Relaxed surfaces of CdAgGaTe3 (I-42d)

Miller indices refer to the conventional cell with roughly a = 6.3 Å, c = 37.2 Å. A slab's termination, or an adsorbate's site, needn't be the most stable one. Unless it was free, the lattice is the bulk crystal's, which may come from another functional.

A (106) slab (20 Ag, 20 Cd, 20 Ga and 60 Te atoms), relaxed in r2SCAN+rVV10:
120
Lattice="6.3275 0 0 0 52.7922 0 0 0 23.4899" pbc="T T F"
Te 1.621 41.286 6.488
Te 1.767 27.804 6.557
Te 1.433 32.39 6.605
Te 1.636 45.81 6.815
Te 1.659 36.562 6.905
Te 1.485 10.143 6.975
Te 1.741 23.299 7.019
Te 1.487 14.296 7.212
Te 1.454 49.909 7.214
Te 1.812 18.858 7.265
Ag 0.496 39.004 7.39
Te 1.373 1.229 7.524
Cd 0.411 29.932 7.515
Te 1.944 5.672 7.591
Ag 0.455 25.656 7.592
Ga 0.338 34.438 7.588
Cd 0.396 43.447 7.621
Ag 0.384 21.12 7.828
Ga 0.334 12.129 7.989
Cd 0.324 16.697 8.014
Ag 0.521 7.95 8.227
Ga 0.272 51.875 8.35
Ga 0.761 47.645 8.366
Cd 0.29 3.701 8.466
Te 4.571 38.803 8.948
Cd 2.899 41.076 8.918
Ag 2.805 32.056 8.988
Te 4.548 34.356 9.041
Cd 2.909 27.638 9.073
Ga 3.159 36.613 9.059
Ga 2.982 23.265 9.241
Te 4.589 25.387 9.214
Te 4.651 29.983 9.318
Ag 2.748 45.587 9.343
Te 4.555 21.126 9.444
Te 4.58 43.356 9.403
Ag 2.63 9.935 9.469
Te 4.647 12.063 9.585
Cd 3.088 14.431 9.56
Ga 3.026 18.993 9.551
Ag 2.746 49.423 9.635
Te 4.547 16.814 9.731
Te 4.839 47.523 9.699
Cd 3.061 1.27 9.798
Te 4.637 7.906 9.84
Ga 3.065 5.817 9.928
Te 4.603 51.692 9.922
Te 4.522 3.588 10.203
Ag 0.011 34.362 11.149
Te 1.63 36.595 11.23
Cd 6.212 38.803 11.196
Te 1.459 32.028 11.441
Te 1.455 41.148 11.402
Te 1.598 23.379 11.525
Cd 6.134 25.531 11.503
Te 1.412 27.861 11.516
Ga 6.131 29.92 11.48
Ga 6.11 43.185 11.505
Ag 6.288 21.167 11.593
Te 1.536 18.891 11.745
Te 1.396 45.287 11.745
Ag 6.288 16.615 11.897
Te 1.459 5.755 12.049
Ga 6.131 7.862 12.01
Te 1.412 9.922 11.974
Cd 6.134 12.251 11.987
Te 1.598 14.403 11.965
Ga 6.11 47.39 11.985
Te 1.455 49.427 12.088
Te 1.63 1.187 12.26
Ag 0.011 3.421 12.341
Cd 6.212 51.772 12.294
Te 4.522 34.194 13.287
Te 4.637 29.876 13.65
Ga 3.065 31.965 13.562
Te 4.603 38.883 13.568
Cd 3.061 36.512 13.692
Te 4.547 20.969 13.759
Te 4.839 43.051 13.791
Ga 3.026 18.79 13.939
Cd 3.088 23.352 13.93
Te 4.647 25.72 13.905
Ag 2.746 41.151 13.854
Te 4.555 16.656 14.046
Ag 2.63 27.847 14.021
Ag 2.748 44.987 14.147
Te 4.58 47.218 14.087
Te 4.651 7.799 14.172
Ga 2.982 14.518 14.249
Te 4.589 12.395 14.276
Ga 3.159 1.169 14.431
Te 4.548 3.426 14.449
Cd 2.909 10.144 14.417
Ag 2.805 5.726 14.502
Te 4.571 51.771 14.542
Cd 2.899 49.499 14.572
Cd 0.29 34.081 15.024
Ga 0.272 38.699 15.14
Ga 0.761 42.93 15.124
Ag 0.521 29.833 15.263
Cd 0.324 21.086 15.476
Ga 0.334 25.654 15.501
Ag 0.384 16.662 15.662
Ga 0.338 3.345 15.902
Ag 0.455 12.127 15.898
Te 1.944 32.11 15.899
Cd 0.396 47.127 15.868
Cd 0.411 7.85 15.975
Te 1.373 36.553 15.966
Ag 0.496 51.57 16.1
Te 1.812 18.924 16.225
Te 1.487 23.486 16.278
Te 1.454 40.665 16.276
Te 1.741 14.484 16.471
Te 1.485 27.639 16.515
Te 1.659 1.22 16.585
Te 1.636 44.765 16.675
Te 1.433 5.392 16.885
Te 1.767 9.978 16.933
Te 1.621 49.288 17.002
